Relaxed crystal structures

Ta3Si4N9 (P-6m2), relaxed in r2SCAN:
{"group": "P-6m2", "cell": {"a": 2.949, "c": 22.883}, "sites": [["Ta", "1a", 0, 0, 0], ["Ta", "2g", 0, 0, 0.4376], ["Si", "2h", "1/3", "2/3", 0.1309], ["Si", "2i", "2/3", "1/3", 0.307], ["N", "2h", "1/3", "2/3", 0.0549], ["N", "2i", "2/3", "1/3", 0.1517], ["N", "2h", "1/3", "2/3", 0.2863], ["N", "2i", "2/3", "1/3", 0.383], ["N", "1f", "2/3", "1/3", 0.5]]}

Ti9O4N7 (P-3m1), relaxed in r2SCAN:
{"group": "P-3m1", "cell": {"a": 2.994, "c": 26.365}, "sites": [["Ti", "1a", 0, 0, 0], ["Ti", "2d", "2/3", "1/3", 0.0921], ["Ti", "2d", "1/3", "2/3", 0.1863], ["Ti", "2c", 0, 0, 0.3598], ["Ti", "2d", "1/3", "2/3", 0.4542], ["O", "2d", "2/3", "1/3", 0.2209], ["O", "2d", "1/3", "2/3", 0.3247], ["N", "2d", "1/3", "2/3", 0.0459], ["N", "2c", 0, 0, 0.1394], ["N", "2d", "2/3", "1/3", 0.4069], ["N", "1b", 0, 0, 0.5]]}

Ti2O2N (P-3m1), relaxed in r2SCAN:
{"group": "P-3m1", "cell": {"a": 2.999, "c": 6.948}, "sites": [["N", "1a", 0, 0, 0], ["Ti", "2d", "1/3", "2/3", 0.182], ["O", "2d", "2/3", "1/3", 0.313]]}

Ti13W4N19 (P-3m1), relaxed in r2SCAN:
{"group": "P-3m1", "cell": {"a": 2.962, "c": 47.616}, "sites": [["Ti", "1a", 0, 0, 0], ["Ti", "2d", "2/3", "1/3", 0.0516], ["Ti", "2d", "1/3", "2/3", 0.1038], ["Ti", "2c", 0, 0, 0.1541], ["Ti", "2d", "2/3", "1/3", 0.3717], ["Ti", "2c", 0, 0, 0.422], ["Ti", "2d", "1/3", "2/3", 0.4744], ["W", "2d", "2/3", "1/3", 0.2107], ["W", "2d", "1/3", "2/3", 0.3152], ["N", "2d", "1/3", "2/3", 0.0259], ["N", "2c", 0, 0, 0.0774], ["N", "2d", "2/3", "1/3", 0.1295], ["N", "2d", "1/3", "2/3", 0.1814], ["N", "2d", "1/3", "2/3", 0.2333], ["N", "2c", 0, 0, 0.2925], ["N", "2c", 0, 0, 0.3446], ["N", "2d", "1/3", "2/3", 0.3964], ["N", "2d", "2/3", "1/3", 0.4484], ["N", "1b", 0, 0, 0.5]]}

Ti13Nb4O4N15 (P-3m1), relaxed in r2SCAN:
{"group": "P-3m1", "cell": {"a": 2.99, "c": 47.179}, "sites": [["Ti", "1a", 0, 0, 0], ["Ti", "2d", "2/3", "1/3", 0.0519], ["Ti", "2d", "1/3", "2/3", 0.1034], ["Ti", "2c", 0, 0, 0.1553], ["Ti", "2d", "2/3", "1/3", 0.3705], ["Ti", "2c", 0, 0, 0.4223], ["Ti", "2d", "1/3", "2/3", 0.474], ["Nb", "2d", "2/3", "1/3", 0.2102], ["Nb", "2d", "1/3", "2/3", 0.3155], ["N", "2d", "1/3", "2/3", 0.026], ["N", "2c", 0, 0, 0.0776], ["N", "2d", "2/3", "1/3", 0.13], ["N", "2d", "1/3", "2/3", 0.181], ["O", "2d", "1/3", "2/3", 0.2345], ["O", "2c", 0, 0, 0.2912], ["N", "2c", 0, 0, 0.3448], ["N", "2d", "1/3", "2/3", 0.3958], ["N", "2d", "2/3", "1/3", 0.4482], ["N", "1b", 0, 0, 0.5]]}

Ti13Nb4O4N15 (P-3m1), no spin, relaxed in r2SCAN:
{"group": "P-3m1", "cell": {"a": 3.029, "c": 46.254}, "sites": [["Ti", "1a", 0, 0, 0], ["Ti", "2d", "2/3", "1/3", 0.0526], ["Ti", "2d", "1/3", "2/3", 0.1045], ["Ti", "2c", 0, 0, 0.1582], ["Ti", "2d", "2/3", "1/3", 0.368], ["Ti", "2c", 0, 0, 0.422], ["Ti", "2d", "1/3", "2/3", 0.4735], ["Nb", "2d", "2/3", "1/3", 0.2107], ["Nb", "2d", "1/3", "2/3", 0.3158], ["N", "2d", "1/3", "2/3", 0.0262], ["N", "2c", 0, 0, 0.0787], ["N", "2d", "2/3", "1/3", 0.131], ["N", "2d", "1/3", "2/3", 0.183], ["O", "2c", 0, 0, 0.2344], ["O", "2d", "2/3", "1/3", 0.2921], ["N", "2c", 0, 0, 0.3434], ["N", "2d", "1/3", "2/3", 0.3954], ["N", "2d", "2/3", "1/3", 0.4476], ["N", "1b", 0, 0, 0.5]]}

Ti14Nb5O4N17 (P3m1), relaxed in r2SCAN:
{"group": "P3m1", "cell": {"a": 2.986, "c": 52.621}, "sites": [["Ti", "1b", "1/3", "2/3", 0.4768], ["Ti", "1a", 0, 0, 0.4302], ["Ti", "1c", "2/3", "1/3", 0.3837], ["Ti", "1b", "1/3", "2/3", 0.3372], ["Ti", "1a", 0, 0, 0.2906], ["Ti", "1c", "2/3", "1/3", 0.2443], ["Ti", "1b", "1/3", "2/3", 0.1978], ["Ti", "1c", "2/3", "1/3", 0.5232], ["Ti", "1a", 0, 0, 0.5698], ["Ti", "1b", "1/3", "2/3", 0.6163], ["Ti", "1c", "2/3", "1/3", 0.6628], ["Ti", "1a", 0, 0, 0.7094], ["Ti", "1b", "1/3", "2/3", 0.7557], ["Ti", "1c", "2/3", "1/3", 0.8022], ["Nb", "1b", "1/3", "2/3", -0.0002], ["Nb", "1b", "1/3", "2/3", 0.0544], ["Nb", "1b", "1/3", "2/3", 0.9451], ["Nb", "1a", 0, 0, 0.1485], ["Nb", "1a", 0, 0, 0.8515], ["O", "1a", 0, 0, 0.076], ["O", "1a", 0, 0, 0.9236], ["O", "1c", "2/3", "1/3", 0.1267], ["O", "1b", "1/3", "2/3", 0.8733], ["N", "1a", 0, 0, 0.0265], ["N", "1a", 0, 0, 0.973], ["N", "1a", 0, 0, 0.5], ["N", "1c", "2/3", "1/3", 0.4535], ["N", "1b", "1/3", "2/3", 0.407], ["N", "1a", 0, 0, 0.3605], ["N", "1c", "2/3", "1/3", 0.3139], ["N", "1b", "1/3", "2/3", 0.2675], ["N", "1a", 0, 0, 0.2205], ["N", "1c", "2/3", "1/3", 0.1748], ["N", "1b", "1/3", "2/3", 0.5465], ["N", "1c", "2/3", "1/3", 0.593], ["N", "1a", 0, 0, 0.6395], ["N", "1b", "1/3", "2/3", 0.6861], ["N", "1c", "2/3", "1/3", 0.7325], ["N", "1a", 0, 0, 0.7795], ["N", "1b", "1/3", "2/3", 0.8252]]}

Ti13Ta4O4N15 (P-3m1), relaxed in r2SCAN:
{"group": "P-3m1", "cell": {"a": 2.987, "c": 47.237}, "sites": [["Ti", "1a", 0, 0, 0], ["Ti", "2d", "2/3", "1/3", 0.0519], ["Ti", "2d", "1/3", "2/3", 0.1034], ["Ti", "2c", 0, 0, 0.1551], ["Ti", "2d", "2/3", "1/3", 0.3706], ["Ti", "2c", 0, 0, 0.4223], ["Ti", "2d", "1/3", "2/3", 0.474], ["Ta", "2d", "2/3", "1/3", 0.2099], ["Ta", "2d", "1/3", "2/3", 0.3157], ["N", "2d", "1/3", "2/3", 0.026], ["N", "2c", 0, 0, 0.0776], ["N", "2d", "2/3", "1/3", 0.1299], ["N", "2d", "1/3", "2/3", 0.1811], ["O", "2d", "1/3", "2/3", 0.2343], ["O", "2c", 0, 0, 0.2914], ["N", "2c", 0, 0, 0.3446], ["N", "2d", "1/3", "2/3", 0.3959], ["N", "2d", "2/3", "1/3", 0.4482], ["N", "1b", 0, 0, 0.5]]}

Ti13Nb4O4N15 (P-3m1), relaxed in PBEsol:
{"group": "P-3m1", "cell": {"a": 2.972, "c": 47.422}, "sites": [["Ti", "1a", 0, 0, 0], ["Ti", "2d", "2/3", "1/3", 0.0513], ["Ti", "2d", "1/3", "2/3", 0.1022], ["Ti", "2c", 0, 0, 0.1534], ["Ti", "2d", "2/3", "1/3", 0.3721], ["Ti", "2c", 0, 0, 0.4233], ["Ti", "2d", "1/3", "2/3", 0.4743], ["Nb", "2d", "2/3", "1/3", 0.2075], ["Nb", "2d", "1/3", "2/3", 0.3179], ["N", "2d", "1/3", "2/3", 0.0257], ["N", "2c", 0, 0, 0.0767], ["N", "2d", "2/3", "1/3", 0.1284], ["N", "2d", "1/3", "2/3", 0.179], ["O", "2d", "1/3", "2/3", 0.2318], ["O", "2c", 0, 0, 0.2936], ["N", "2c", 0, 0, 0.3464], ["N", "2d", "1/3", "2/3", 0.3971], ["N", "2d", "2/3", "1/3", 0.4488], ["N", "1b", 0, 0, 0.5]]}

Ti14Nb5O4N17 (P-1), relaxed in r2SCAN:
{"group": "P-1", "cell": {"a": 7.965, "b": 7.961, "c": 7.376, "alpha": 90.06, "beta": 90.37, "gamma": 119.75}, "sites": [["Nb", "1a", 0, 0, 0], ["Nb", "2i", 0.15, 0.4308, 0.0085], ["Nb", "2i", 0.2768, 0.8436, 0.0128], ["Ti", "2i", 0.4356, 0.282, -0.0111], ["Ti", "2i", 0.4732, 0.0957, 0.3335], ["Ti", "2i", 0.5987, 0.5177, 0.3383], ["Ti", "2i", 0.7497, 0.9327, 0.3366], ["Ti", "2i", 0.9107, 0.3896, 0.3221], ["Ti", "2i", 0.0537, 0.8161, 0.3236], ["Ti", "2i", 0.1902, 0.2427, 0.3262], ["O", "2i", 0.1287, 0.4155, 0.506], ["O", "2i", 0.2829, 0.8639, 0.5058], ["N", "2i", 0.4216, 0.284, 0.4953], ["N", "1b", 0, 0, 0.5], ["N", "2i", 0.6641, 0.3332, 0.177], ["N", "2i", 0.8018, 0.7546, 0.1746], ["N", "2i", 0.9446, 0.1868, 0.1811], ["N", "2i", 0.0913, 0.6139, 0.1829], ["N", "2i", 0.2473, 0.0594, 0.1719], ["N", "2i", 0.3885, 0.4712, 0.1673], ["N", "2i", 0.5309, 0.9158, 0.1687]]}

Ti19O4N17 (P-1), no spin, relaxed in r2SCAN:
{"group": "P-1", "cell": {"a": 7.877, "b": 7.873, "c": 7.297, "alpha": 90.06, "beta": 90.04, "gamma": 119.82}, "sites": [["Ti", "1a", 0, 0, 0], ["Ti", "2i", 0.1554, 0.4359, 0.0091], ["Ti", "2i", 0.2801, 0.8472, 0.0121], ["Ti", "2i", 0.4343, 0.2785, -0.0097], ["Ti", "2i", 0.4793, 0.0968, 0.3267], ["Ti", "2i", 0.5973, 0.5181, 0.3323], ["Ti", "2i", 0.7515, 0.9363, 0.3341], ["Ti", "2i", 0.9107, 0.3919, 0.3187], ["Ti", "2i", 0.0526, 0.8135, 0.324], ["Ti", "2i", 0.1864, 0.2357, 0.3266], ["O", "2i", 0.1288, 0.418, 0.5046], ["O", "2i", 0.2828, 0.8624, 0.5052], ["N", "2i", 0.4215, 0.2843, 0.4945], ["N", "1b", 0, 0, 0.5], ["N", "2i", 0.6678, 0.3346, 0.169], ["N", "2i", 0.8092, 0.7583, 0.1687], ["N", "2i", 0.9483, 0.1909, 0.1676], ["N", "2i", 0.0879, 0.6151, 0.1661], ["N", "2i", 0.241, 0.0515, 0.1665], ["N", "2i", 0.3828, 0.4702, 0.1656], ["N", "2i", 0.5296, 0.9157, 0.1661]]}
